Relaxed crystal structures

CaCuSi3 (Cmmm), relaxed in r2SCAN:
{"group": "Cmmm", "cell": {"a": 3.969, "b": 21.405, "c": 4.061}, "sites": [["Ca", "4i", 0, 0.1678, 0], ["Cu", "4j", 0, 0.3891, 0.5], ["Si", "4i", 0, 0.4454, 0], ["Si", "4j", 0, 0.0545, 0.5], ["Si", "4j", 0, 0.2802, 0.5]]}
